Relaxed structures: In0.5625Ga0.4375As/In0.5Al0.4375Ga0.0625As on InP(001)

Each layer is strained to the substrate's lattice, and an alloy is one quasirandom cell.

A superlattice of the two layers (Al11As48Ga12In25), relaxed in r2SCAN:
96
Lattice="8.3226 0 0 0 8.3226 0 0 0 35.2681" pbc="T T T"
In 8.316 4.199 0.74
Ga 4.161 4.204 0.798
In 4.163 8.289 0.809
In 8.314 8.28 0.801
As 2.158 4.248 2.216
As 6.161 4.185 2.254
As 2.075 8.229 2.374
As 6.241 8.317 2.413
Ga 6.227 2.143 3.7
Ga 2.092 6.183 3.717
Ga 6.227 6.195 3.709
In 2.089 2.132 3.759
As 8.315 6.141 5.066
As 4.165 6.152 5.085
As 4.283 2.179 5.195
As 8.197 2.186 5.175
Ga 4.201 4.203 6.584
Ga 8.279 4.201 6.581
In 4.201 8.291 6.603
In 8.274 8.289 6.605
As 2.08 4.168 7.892
As 6.24 4.269 8.018
As 2.087 0.011 8.105
As 6.227 8.22 8.23
In 6.227 2.144 9.59
In 2.104 2.156 9.582
In 2.101 6.184 9.575
Ga 6.23 6.182 9.58
As 8.217 6.209 11.003
As 0.005 2.096 11.124
As 4.275 6.13 11.078
As 4.165 2.197 11.201
Ga 4.21 4.202 12.616
In 4.206 8.287 12.599
In 8.274 8.276 12.609
In 8.282 4.193 12.653
As 2.198 4.276 14.025
As 2.083 8.201 14.114
As 6.13 4.158 14.169
As 6.235 0.008 14.258
In 2.116 2.104 15.499
Ga 2.125 6.208 15.532
Ga 6.195 2.109 15.598
Ga 6.205 6.217 15.56
As 0.011 6.13 16.854
As 8.254 2.183 16.956
As 4.158 6.242 16.978
As 4.217 2.073 17.079
Al 0.003 4.189 18.361
Al 4.16 4.187 18.373
In 0.009 8.286 18.37
Al 4.16 8.29 18.388
As 6.244 4.185 19.691
As 2.082 4.251 19.738
As 6.138 8.305 19.81
As 2.192 8.23 19.858
In 2.116 2.115 21.298
In 6.204 2.12 21.305
Al 2.114 6.204 21.263
In 6.208 6.206 21.345
As 0.128 6.235 22.702
As 0 2.075 22.821
As 4.027 6.126 22.818
As 4.158 2.186 22.938
In 0.045 4.194 24.338
Al 4.122 4.195 24.339
In 0.047 8.278 24.337
In 4.12 8.282 24.336
As 6.14 4.269 25.745
As 2.195 4.162 25.87
As 6.244 8.213 25.858
As 2.083 0 25.984
Al 2.112 2.113 27.273
In 6.208 2.113 27.266
Al 2.109 6.21 27.265
Ga 6.207 6.206 27.259
As 0.001 6.13 28.575
As 0.11 2.187 28.679
As 4.154 6.237 28.682
As 4.046 2.081 28.786
Al 0.035 4.192 30.086
Al 4.129 4.189 30.09
In 0.045 8.288 30.093
Al 4.129 8.291 30.09
As 6.242 4.154 31.366
As 6.134 0.013 31.473
As 2.084 4.28 31.503
As 2.205 8.211 31.612
In 2.121 2.115 33.021
In 6.197 2.119 33.018
Al 2.121 6.212 33.045
In 6.204 6.211 32.98
As 0.077 6.257 34.405
As 8.318 2.062 34.527
As 4.09 6.141 34.543
As 4.16 2.188 34.664
